Relaxed surfaces of Ti5ON4 (Immm)

Miller indices refer to the conventional cell with roughly a = 3.0 Å, b = 4.3 Å, c = 15.1 Å. A slab's termination, or an adsorbate's site, needn't be the most stable one. Unless it was free, the lattice is the bulk crystal's, which may come from another functional.

A (001) slab (16 N, 4 O and 20 Ti atoms), relaxed in r2SCAN:
40
Lattice="4.2356 0 0 0 5.9884 0 0 0 29.7314" pbc="T T F"
O 2.118 0 7.388
Ti 0 0 7.623
N 0 1.483 8.825
N 0 4.505 8.825
Ti 2.118 1.435 8.943
Ti 2.118 4.553 8.943
Ti 0 2.994 10.207
N 2.118 2.994 10.348
Ti 0 0 10.443
N 2.118 0 10.367
N 0 1.523 11.846
N 0 4.466 11.846
Ti 2.118 1.505 11.88
Ti 2.118 4.483 11.88
Ti 0 2.994 13.235
Ti 0 0 13.287
N 2.118 0 13.372
N 2.118 2.994 13.376
O 0 1.518 14.866
Ti 2.118 1.487 14.866
O 0 4.471 14.866
Ti 2.118 4.502 14.866
Ti 0 0 16.445
N 2.118 0 16.359
N 2.118 2.994 16.356
Ti 0 2.994 16.497
N 0 1.523 17.885
Ti 2.118 1.505 17.851
N 0 4.466 17.885
Ti 2.118 4.483 17.851
Ti 0 0 19.288
N 2.118 0 19.364
N 2.118 2.994 19.383
Ti 0 2.994 19.524
Ti 2.118 1.435 20.789
Ti 2.118 4.553 20.789
N 0 1.483 20.906
N 0 4.505 20.906
Ti 0 0 22.108
O 2.118 0 22.344

A (011) slab (24 N, 6 O and 30 Ti atoms), relaxed in r2SCAN:
60
Lattice="5.9884 0 0 1.4971 7.8084 0 0 0 26.9306" pbc="T T F"
O 5.986 0.279 7.439
Ti 2.965 6.801 7.947
Ti 6.02 6.792 7.947
N 1.498 5.414 8.149
N 4.492 5.43 8.105
Ti 5.976 4.042 8.724
Ti 3.009 4.062 8.713
N 4.491 2.582 8.946
N 1.496 2.589 8.971
Ti 5.989 1.187 9.127
Ti 2.995 1.247 9.335
N 2.983 7.523 9.781
N 6.001 7.52 9.781
Ti 1.5 6.055 10.245
Ti 4.487 6.063 10.22
N 2.999 4.6 10.619
N 5.984 4.596 10.622
Ti 1.504 3.227 11.065
Ti 4.485 3.22 11.075
O 2.994 1.696 11.401
O 5.989 1.717 11.391
Ti 1.493 0.183 11.815
Ti 4.494 0.176 11.815
N 1.498 6.634 12.266
N 4.491 6.638 12.261
Ti 2.999 5.165 12.628
Ti 5.986 5.161 12.631
N 1.495 3.741 13.108
N 4.493 3.743 13.114
Ti 2.997 2.292 13.469
Ti 5.986 2.303 13.462
N 1.499 0.855 13.823
N 4.489 0.852 13.816
Ti 1.492 7.238 14.303
Ti 4.494 7.242 14.3
N 2.994 5.769 14.665
N 5.988 5.766 14.67
Ti 1.501 4.412 15.116
Ti 4.489 4.42 15.115
O 2.994 2.878 15.539
O 5.989 2.9 15.529
Ti 1.49 1.368 15.865
Ti 4.498 1.375 15.856
N 4.496 7.807 16.309
N 7.481 7.804 16.312
Ti 2.991 6.349 16.685
Ti 5.992 6.341 16.711
N 1.508 4.881 17.15
N 4.479 4.883 17.149
Ti 5.988 3.348 17.596
Ti 2.994 3.408 17.803
N 1.498 2.006 17.959
N 4.492 2.014 17.984
Ti 5.974 0.533 18.218
Ti 3.007 0.553 18.207
N 2.993 6.989 18.782
N 5.987 6.973 18.826
Ti 1.527 5.603 18.984
Ti 4.46 5.611 18.984
O 2.996 4.316 19.492

A (011) slab (12 N, 3 O and 15 Ti atoms), relaxed in r2SCAN with the first 12 atoms held:
30
Lattice="2.9942 0 0 1.4971 7.8084 0 0 0 26.4979" pbc="T T F"
Ti 1.497 3.259 10.994
O 2.994 1.723 11.427
Ti 1.497 0.188 11.86
N 1.497 6.63 12.245
Ti 2.994 5.178 12.654
N 1.497 3.732 13.061
Ti 2.994 2.298 13.465
N 1.497 0.863 13.87
Ti 1.497 7.225 14.277
N 2.994 5.774 14.686
Ti 1.497 4.408 15.071
O 2.994 2.872 15.504
O 2.994 0.303 7.487
Ti 2.994 6.841 7.94
N 1.497 5.439 8.116
Ti 2.994 4.062 8.692
N 1.497 2.601 8.949
Ti 2.994 1.216 9.172
N 2.994 7.54 9.792
Ti 1.497 6.05 10.227
N 2.994 4.619 10.612
Ti 1.497 1.349 15.884
N 1.497 7.79 16.31
Ti 2.994 6.331 16.693
N 1.497 4.861 17.122
Ti 2.994 3.353 17.66
N 1.497 1.993 17.997
Ti 2.994 0.531 18.23
N 2.994 6.935 18.813
Ti 1.497 5.61 18.956
